Relaxed structures: P63/mmc K3Sb(0001) on Fd-3m Si(111)

4 cells of K3Sb(0001) on 9 of Si(111), with [1-210] along [10-1]; the film is strained by −4.5% and −4.5% in the plane and +1.7% along its normal. The learned potential PET-MAD placed the film on the substrate, for up to three pairs of terminations. DFT then relaxed up to 6 Å on each side of the interface, with the rest of the substrate held and the rest of the film rigid, and the same atoms of each slab alone.

The interface (9 H, 60 K, 20 Sb and 144 Si atoms), relaxed in r2SCAN+rVV10:
233
Lattice="11.5209 0 0 -5.7604 9.9774 0 0 0 67.2" pbc="T T F"
H 0.012 0.006 7.379
H 3.852 0.006 7.379
H 7.692 0.006 7.379
H -1.909 3.332 7.379
H 1.932 3.332 7.379
H 5.772 3.332 7.379
H -3.829 6.657 7.379
H 0.012 6.657 7.379
H 3.852 6.657 7.379
Si 0.009 0.004 8.873
Si 3.849 0.004 8.873
Si 7.689 0.004 8.873
Si -1.911 3.33 8.873
Si 1.929 3.33 8.873
Si 5.769 3.33 8.873
Si -3.832 6.656 8.873
Si 0.009 6.656 8.873
Si 3.849 6.656 8.873
Si 1.928 1.111 9.629
Si 5.768 1.111 9.629
Si 9.608 1.111 9.629
Si 0.008 4.437 9.629
Si 3.848 4.437 9.629
Si 7.688 4.437 9.629
Si -1.912 7.763 9.629
Si 1.928 7.763 9.629
Si 5.768 7.763 9.629
Si 1.929 1.112 11.978
Si 5.77 1.112 11.978
Si 9.61 1.112 11.978
Si 0.009 4.438 11.978
Si 3.85 4.438 11.978
Si 7.69 4.438 11.978
Si -1.911 7.764 11.978
Si 1.929 7.764 11.978
Si 5.77 7.764 11.978
Si 0.01 2.22 12.758
Si 3.85 2.22 12.758
Si 7.69 2.22 12.758
Si -1.91 5.546 12.758
Si 1.93 5.546 12.758
Si 5.77 5.546 12.758
Si -3.831 8.872 12.758
Si 0.01 8.872 12.758
Si 3.85 8.872 12.758
Si 0 2.217 15.104
Si 3.84 2.217 15.104
Si 7.681 2.217 15.104
Si -1.92 5.543 15.104
Si 1.92 5.543 15.104
Si 5.76 5.543 15.104
Si -3.84 8.869 15.104
Si 0 8.869 15.104
Si 3.84 8.869 15.104
Si 0 0 15.888
Si 3.84 0 15.888
Si 7.681 0 15.888
Si -1.92 3.326 15.888
Si 1.92 3.326 15.888
Si 5.76 3.326 15.888
Si -3.84 6.652 15.888
Si 0 6.652 15.888
Si 3.84 6.652 15.888
Si 0 0 18.24
Si 3.84 0 18.24
Si 7.681 0 18.24
Si -1.92 3.326 18.24
Si 1.92 3.326 18.24
Si 5.76 3.326 18.24
Si -3.84 6.652 18.24
Si 0 6.652 18.24
Si 3.84 6.652 18.24
Si 1.92 1.109 19.024
Si 5.76 1.109 19.024
Si 9.601 1.109 19.024
Si 0 4.434 19.024
Si 3.84 4.434 19.024
Si 7.681 4.434 19.024
Si -1.92 7.76 19.024
Si 1.92 7.76 19.024
Si 5.76 7.76 19.024
Si 1.92 1.109 21.376
Si 5.76 1.109 21.376
Si 9.601 1.109 21.376
Si 0 4.434 21.376
Si 3.84 4.434 21.376
Si 7.681 4.434 21.376
Si -1.92 7.76 21.376
Si 1.92 7.76 21.376
Si 5.76 7.76 21.376
Si 0 2.217 22.16
Si 3.84 2.217 22.16
Si 7.681 2.217 22.16
Si -1.92 5.543 22.16
Si 1.92 5.543 22.16
Si 5.76 5.543 22.16
Si -3.84 8.869 22.16
Si 0 8.869 22.16
Si 3.84 8.869 22.16
Si 0 2.217 24.511
Si 3.84 2.217 24.511
Si 7.681 2.217 24.511
Si -1.92 5.543 24.511
Si 1.92 5.543 24.511
Si 5.76 5.543 24.511
Si -3.84 8.869 24.511
Si 0 8.869 24.511
Si 3.84 8.869 24.511
Si 0 0 25.295
Si 3.84 0 25.295
Si 7.681 0 25.295
Si -1.92 3.326 25.295
Si 1.92 3.326 25.295
Si 5.76 3.326 25.295
Si -3.84 6.652 25.295
Si 0 6.652 25.295
Si 3.84 6.652 25.295
Si 5.727 3.308 27.64
Si 9.598 3.316 27.649
Si 7.67 6.655 27.648
Si 0.011 0.006 27.672
Si 1.906 3.314 27.657
Si -0.003 6.65 27.655
Si 3.822 6.641 27.657
Si -1.939 9.971 27.657
Si 1.903 9.967 27.657
Si 5.741 1.099 28.434
Si 9.586 1.103 28.419
Si -0.009 4.43 28.425
Si 3.821 4.424 28.438
Si 7.651 4.419 28.362
Si -1.93 7.756 28.423
Si 1.907 7.754 28.446
Si 5.746 7.752 28.418
Si 1.926 1.113 28.504
Si 7.686 4.442 30.725
Si 9.616 1.044 30.793
Si 5.69 1.066 30.803
Si 3.774 4.399 30.807
Si -0.038 4.467 30.789
Si -1.907 7.71 30.792
Si 1.902 7.749 30.805
Si 5.705 7.799 30.79
Si 1.959 1.141 30.926
Si 7.657 2.203 31.27
Si 5.737 5.53 31.309
Si -0.029 2.247 31.493
Si -3.834 8.838 31.454
Si -1.98 5.509 31.593
Si 1.89 5.537 31.594
Si -0.018 8.847 31.597
Si 3.792 8.844 31.666
Si 3.909 2.258 31.798
K -0.267 6.493 33.894
K 0.027 0.018 33.977
K 7.65 0.31 33.994
K 4.081 6.485 34.006
Sb 4.501 2.595 34.349
K 7.648 4.423 34.299
K 1.195 3.652 34.407
K -1.995 9.178 34.412
Sb 9.975 2.379 36.198
Sb 7.038 7.454 36.193
Sb 1.485 7.531 36.377
K 6.803 1.002 37.33
K 4.251 5.423 37.349
K 1.588 0.917 37.436
K 4.258 9.119 37.431
K -1.558 5.768 37.568
K 4.208 2.443 39.688
K 9.968 2.443 39.688
K 1.327 7.432 39.688
K 7.088 7.432 39.688
Sb 1.326 0.779 41.495
Sb 7.087 0.779 41.495
K 1.326 4.105 41.494
K 7.087 4.105 41.494
Sb -1.554 5.768 41.495
Sb 4.207 5.768 41.495
K -1.554 9.094 41.494
K 4.206 9.094 41.494
K 4.207 2.443 43.301
K 9.968 2.443 43.301
K 1.327 7.432 43.301
K 7.088 7.432 43.301
K 1.327 0.78 45.125
K 7.087 0.78 45.125
K -1.553 5.769 45.125
K 4.207 5.769 45.125
Sb 4.208 2.442 46.932
Sb 9.969 2.442 46.932
K 1.328 4.106 46.932
K 7.088 4.106 46.932
Sb 1.328 7.431 46.932
Sb 7.089 7.431 46.932
K -1.552 9.094 46.932
K 4.208 9.094 46.932
K 1.327 0.78 48.738
K 7.088 0.78 48.738
K -1.553 5.769 48.738
K 4.208 5.769 48.738
K 4.208 2.443 50.562
K 9.968 2.443 50.562
K 1.327 7.432 50.562
K 7.088 7.432 50.562
Sb 1.326 0.779 52.369
Sb 7.087 0.779 52.369
K 1.326 4.105 52.368
K 7.087 4.105 52.368
Sb -1.554 5.768 52.369
Sb 4.207 5.768 52.369
K -1.554 9.094 52.368
K 4.206 9.094 52.368
K 4.207 2.443 54.175
K 9.968 2.443 54.175
K 1.327 7.432 54.175
K 7.088 7.432 54.175
K 1.327 0.777 56.014
K 7.087 0.777 56.014
K -1.553 5.766 56.014
K 4.207 5.766 56.014
Sb 4.21 2.44 57.847
Sb 9.97 2.44 57.847
K 1.329 4.112 57.806
K 7.09 4.112 57.806
Sb 1.329 7.429 57.847
Sb 7.09 7.429 57.847
K -1.551 9.1 57.806
K 4.21 9.1 57.806
K 1.327 0.784 59.649
K 7.087 0.784 59.649
K -1.554 5.773 59.649
K 4.207 5.773 59.649

The strained slab of P63/mmc K3Sb(0001) alone (60 K and 20 Sb atoms), relaxed in r2SCAN+rVV10:
80
Lattice="11.5209 0 0 -5.7604 9.9774 0 0 0 40.32" pbc="T T F"
K 1.257 0.801 7.434
K 7.096 0.885 7.437
K -1.648 5.68 7.442
K 4.24 5.716 7.435
K -1.574 9.073 9.128
Sb 1.303 7.421 9.243
Sb 4.182 2.43 9.253
Sb 9.936 2.433 9.265
K 1.296 4.1 9.319
Sb 7.059 7.414 9.257
K 4.178 9.077 9.295
K 7.059 4.097 9.578
K 1.343 0.741 11.077
K 7.031 0.695 11.075
K -1.54 5.815 11.088
K 4.136 5.793 11.083
K 4.181 2.431 12.926
K 9.941 2.431 12.926
K 1.301 7.419 12.926
K 7.061 7.419 12.926
Sb 1.3 0.767 14.732
Sb 7.06 0.767 14.732
K 1.299 4.093 14.732
K 7.06 4.093 14.732
Sb -1.581 5.756 14.732
Sb 4.18 5.756 14.732
K -1.581 9.082 14.732
K 4.18 9.082 14.732
K 4.18 2.431 16.538
K 9.941 2.431 16.538
K 1.3 7.42 16.538
K 7.061 7.42 16.538
K 1.3 0.768 18.363
K 7.061 0.768 18.363
K -1.58 5.756 18.363
K 4.18 5.756 18.363
Sb 4.182 2.43 20.169
Sb 9.942 2.43 20.169
K 1.301 4.093 20.169
K 7.061 4.093 20.169
Sb 1.301 7.418 20.169
Sb 7.062 7.418 20.169
K -1.579 9.082 20.169
K 4.181 9.082 20.169
K 1.301 0.768 21.975
K 7.061 0.768 21.975
K -1.58 5.756 21.975
K 4.181 5.756 21.975
K 4.181 2.431 23.8
K 9.941 2.431 23.8
K 1.301 7.419 23.8
K 7.061 7.419 23.8
Sb 1.3 0.767 25.606
Sb 7.06 0.767 25.606
K 1.299 4.093 25.606
K 7.06 4.093 25.606
Sb -1.581 5.756 25.606
Sb 4.18 5.756 25.606
K -1.581 9.082 25.606
K 4.18 9.082 25.606
K 4.18 2.431 27.412
K 9.941 2.431 27.412
K 1.3 7.42 27.412
K 7.061 7.42 27.412
K 1.3 0.765 29.251
K 7.061 0.765 29.251
K -1.58 5.753 29.251
K 4.18 5.753 29.251
K 1.303 4.099 31.044
K 7.063 4.099 31.044
K -1.578 9.088 31.044
K 4.183 9.088 31.044
Sb 4.183 2.428 31.084
Sb 9.943 2.428 31.084
Sb 1.303 7.417 31.084
Sb 7.063 7.417 31.084
K 1.3 0.772 32.886
K 7.06 0.772 32.886
K -1.58 5.761 32.886
K 4.18 5.761 32.886
